Relaxed crystal structures

AlRuO3 (I4/mmm), relaxed in r2SCAN:
{"group": "I4/mmm", "cell": {"a": 3.874, "c": 14.019}, "sites": [["Al", "4d", 0, 0.5, 0.25], ["Ru", "4e", 0, 0, 0.0822], ["O", "4e", 0, 0, 0.2458], ["O", "8g", 0, 0.5, 0.1169]]}

AlRuO3 (P-1), relaxed in r2SCAN:
{"group": "P-1", "cell": {"a": 5.434, "b": 5.506, "c": 5.405, "alpha": 53.6, "beta": 52.3, "gamma": 53.62}, "sites": [["Ru", "2i", 0.3385, 0.3554, 0.3382], ["Al", "2i", 0.1502, 0.152, 0.1492], ["O", "2i", 0.5588, 0.9471, 0.232], ["O", "2i", 0.2318, 0.5541, 0.9341], ["O", "2i", 0.9449, 0.2229, 0.5576]]}

AlRuO3 (P-1), no spin, relaxed in r2SCAN:
{"group": "P-1", "cell": {"a": 5.475, "b": 5.477, "c": 5.302, "alpha": 53.05, "beta": 53.23, "gamma": 54.82}, "sites": [["Ru", "2i", 0.3587, 0.357, 0.3166], ["Al", "2i", 0.152, 0.1466, 0.1505], ["O", "2i", 0.56, 0.9387, 0.2375], ["O", "2i", 0.2273, 0.5514, 0.9325], ["O", "2i", 0.9566, 0.2232, 0.5609]]}

AlRuO3 (C2/m), relaxed in r2SCAN:
{"group": "C2/m", "cell": {"a": 12.224, "b": 3.096, "c": 5.808, "beta": 106.62}, "sites": [["Al", "4i", 0.0844, 0, 0.806], ["Ru", "4i", 0.3353, 0, 0.6588], ["O", "4i", 0.1603, 0, 0.1128], ["O", "4i", 0.1613, 0, 0.5848], ["O", "4i", 0.4894, 0, 0.247]]}

AlRuO3 (P21/c), relaxed in r2SCAN:
{"group": "P2_1/c", "cell": {"a": 31.443, "b": 4.75, "c": 5.176, "beta": 94.72}, "sites": [["Al", "4e", 0.0329, -0.0001, 0.3333], ["Al", "4e", 0.0779, 0.0005, 0.7913], ["Al", "4e", 0.1437, 0.5019, 0.9572], ["Al", "4e", 0.1886, 0.4983, 0.4141], ["Ru", "4e", 0.2628, -0.0037, 0.5996], ["Ru", "4e", 0.3435, 0.0033, 0.2962], ["Ru", "4e", 0.4259, -0.0128, 0.9971], ["Ru", "4e", 0.51, 0.3209, 0.1895], ["O", "4e", 0.0215, 0.8467, 0.6774], ["O", "4e", 0.0554, 0.3066, 0.5623], ["O", "4e", 0.0893, 0.8465, 0.4473], ["O", "4e", 0.1323, 0.3449, 0.3015], ["O", "4e", 0.1658, 0.8064, 0.1846], ["O", "4e", 0.2009, 0.3382, 0.0833], ["O", "4e", 0.2412, 0.8338, 0.9147], ["O", "4e", 0.285, 0.3264, 0.7942], ["O", "4e", 0.3204, 0.8274, 0.6], ["O", "4e", 0.3661, 0.3234, 0.4905], ["O", "4e", 0.4005, 0.8221, 0.2955], ["O", "4e", 0.4473, 0.3105, 0.2043]]}

AlRuO3 (P2/c), relaxed in r2SCAN:
{"group": "P2/c", "cell": {"a": 7.247, "b": 4.99, "c": 5.298, "beta": 93.43}, "sites": [["Ru", "4g", 0.0966, 0.7495, 0.5748], ["Al", "4g", 0.4094, 0.2482, 0.4641], ["O", "2e", 0, 0.0785, 0.75], ["O", "4g", 0.1754, 0.604, 0.9238], ["O", "4g", 0.3583, 0.0898, 0.1079], ["O", "2f", 0.5, 0.553, 0.25]]}

AlRuO3 (P21212), relaxed in r2SCAN:
{"group": "P2_12_12", "cell": {"a": 5.061, "b": 7.133, "c": 5.116}, "sites": [["Ru", "4c", 0.8038, 0.0988, 0.5], ["Al", "4c", 0.71, 0.8873, 0.9939], ["O", "2a", 0, 0, 0.8268], ["O", "2b", 0, 0.5, 0.2929], ["O", "4c", 0.8281, 0.8429, 0.3338], ["O", "4c", 0.6496, 0.1541, 0.1203]]}

AlRuO3 (Pc), relaxed in r2SCAN:
{"group": "Pc", "cell": {"a": 31.342, "b": 4.759, "c": 5.187, "beta": 95.7}, "sites": [["Al", "2a", 0.033, 0.7499, 0.335], ["Al", "2a", 0.0781, 0.7505, 0.7978], ["Al", "2a", 0.1444, 0.2533, 0.9701], ["Al", "2a", 0.1886, 0.2448, 0.432], ["Al", "2a", 0.9669, 0.7501, 0.662], ["Al", "2a", 0.9218, 0.7496, 0.1992], ["Al", "2a", 0.8557, 0.2483, 0.0268], ["Al", "2a", 0.8108, 0.2513, 0.5651], ["Ru", "2a", 0.2656, 0.7288, 0.6312], ["Ru", "2a", 0.3272, 0.5873, 0.3615], ["Ru", "2a", 0.3483, 0.9121, 0.8309], ["Ru", "2a", 0.4116, 0.7689, 0.5696], ["Ru", "2a", 0.494, 0.7491, 0.2684], ["Ru", "2a", 0.5751, 0.7503, 0.9704], ["Ru", "2a", 0.6558, 0.7497, 0.6704], ["Ru", "2a", 0.7363, 0.7524, 0.3706], ["O", "2a", 0.0216, 0.5969, 0.6783], ["O", "2a", 0.0557, 0.0566, 0.5668], ["O", "2a", 0.0897, 0.5963, 0.4551], ["O", "2a", 0.1328, 0.0943, 0.314], ["O", "2a", 0.1664, 0.5564, 0.2001], ["O", "2a", 0.2017, 0.0905, 0.1018], ["O", "2a", 0.2418, 0.5923, 0.9452], ["O", "2a", 0.2874, 0.0827, 0.8236], ["O", "2a", 0.3877, 0.4213, 0.3711], ["O", "2a", 0.4372, 0.9271, 0.2697], ["O", "2a", 0.47, 0.4316, 0.0666], ["O", "2a", 0.5178, 0.9331, 0.9698], ["O", "2a", 0.5513, 0.432, 0.7706], ["O", "2a", 0.5985, 0.9316, 0.6696], ["O", "2a", 0.6325, 0.4313, 0.4723], ["O", "2a", 0.679, 0.9277, 0.3663], ["O", "2a", 0.7141, 0.4276, 0.1757], ["O", "2a", 0.7581, 0.9177, 0.0603], ["O", "2a", 0.7985, 0.4121, 0.8947], ["O", "2a", 0.8338, 0.9436, 0.7975], ["O", "2a", 0.8673, 0.4052, 0.6835], ["O", "2a", 0.9105, 0.9033, 0.5423], ["O", "2a", 0.9445, 0.4434, 0.4308], ["O", "2a", 0.9786, 0.9033, 0.319]]}

AlRuO3 (C2/c), relaxed in r2SCAN:
{"group": "C2/c", "cell": {"a": 62.825, "b": 4.751, "c": 5.196, "beta": 92.38}, "sites": [["Al", "8f", 0.7664, 0.75, 0.325], ["Al", "8f", 0.7888, 0.7505, 0.7718], ["Al", "8f", 0.8217, 0.2519, 0.9212], ["Al", "8f", 0.844, 0.2484, 0.3668], ["Ru", "8f", 0.881, 0.7467, 0.5344], ["Ru", "8f", 0.9211, 0.7529, 0.21], ["Ru", "8f", 0.9616, 0.7359, 0.8842], ["Ru", "8f", -0.0055, 0.2637, -0.046], ["O", "8f", 0.7607, 0.5967, 0.6721], ["O", "8f", 0.7776, 0.0567, 0.5484], ["O", "8f", 0.7945, 0.5965, 0.4249], ["O", "8f", 0.816, 0.0948, 0.2686], ["O", "8f", 0.8326, 0.5565, 0.143], ["O", "8f", 0.8501, 0.0882, 1.0329], ["O", "8f", 0.8703, 0.5837, 0.8542], ["O", "8f", 0.8919, 0.0768, 0.7231], ["O", "8f", 0.9098, 0.5786, 0.5213], ["O", "8f", 0.932, 0.0831, 0.3939], ["O", "8f", 0.9498, 0.581, 0.1961], ["O", "8f", 0.9691, 0.0934, 1.0591]]}

AlRuO3 (P2/c), relaxed in r2SCAN:
{"group": "P2/c", "cell": {"a": 7.24, "b": 20.287, "c": 5.197, "beta": 96.81}, "sites": [["Al", "4g", 0.0999, 0.1726, 0.0541], ["Al", "4g", 0.1053, 0.0578, 0.551], ["Al", "4g", 0.3954, 0.1742, 0.4483], ["Al", "4g", 0.3974, 0.058, 0.9508], ["Ru", "4g", 0.0995, 0.2992, 0.5695], ["Ru", "4g", 0.1035, 0.4322, 0.0738], ["Ru", "4g", 0.3964, 0.4337, 0.4255], ["Ru", "4g", 0.4012, 0.2986, 0.9296], ["O", "2e", 0, 0.1014, 0.25], ["O", "2e", 0, 0.3489, 0.25], ["O", "2e", 0, 0.6177, 0.25], ["O", "2e", 0, 0.8706, 0.25], ["O", "2f", 0.5, 0.0135, 0.25], ["O", "2f", 0.5, 0.2469, 0.25], ["O", "2f", 0.5, 0.5175, 0.25], ["O", "2f", 0.5, 0.7844, 0.25], ["O", "4g", 0.1543, 0.0224, 0.9015], ["O", "4g", 0.1551, 0.2073, 0.4037], ["O", "4g", 0.1512, 0.4762, 0.4405], ["O", "4g", 0.152, 0.2543, 0.9306], ["O", "4g", 0.346, 0.3423, 0.5602], ["O", "4g", 0.3492, 0.3898, 0.0592], ["O", "4g", 0.3468, 0.0933, 0.5978], ["O", "4g", 0.3465, 0.1386, 0.0979]]}

Al4Ru3O12 (P21/c), relaxed in r2SCAN:
{"group": "P2_1/c", "cell": {"a": 29.4, "b": 4.719, "c": 5.207, "beta": 97.96}, "sites": [["Al", "4e", 0.0354, 0.0002, 0.3451], ["Al", "4e", 0.0839, 0.0008, 0.817], ["Al", "4e", 0.1548, 0.5023, 0.0064], ["Al", "4e", 0.2031, 0.4988, 0.4771], ["Ru", "4e", 0.2831, 0.9976, 0.6918], ["Ru", "4e", 0.3697, 0.0003, 0.4148], ["Ru", "4e", 0.4565, 0, 0.1382], ["O", "4e", 0.0231, 0.8465, 0.6844], ["O", "4e", 0.0597, 0.3071, 0.5811], ["O", "4e", 0.0961, 0.8462, 0.4778], ["O", "4e", 0.1425, 0.3445, 0.346], ["O", "4e", 0.1784, 0.8068, 0.2404], ["O", "4e", 0.2164, 0.3376, 0.152], ["O", "4e", 0.2596, 0.8321, 0.9951], ["O", "4e", 0.3071, 0.3223, 0.8937], ["O", "4e", 0.3445, 0.8218, 0.7111], ["O", "4e", 0.3948, 0.3181, 0.6214], ["O", "4e", 0.431, 0.8179, 0.4312], ["O", "4e", 0.482, 0.3172, 0.346]]}
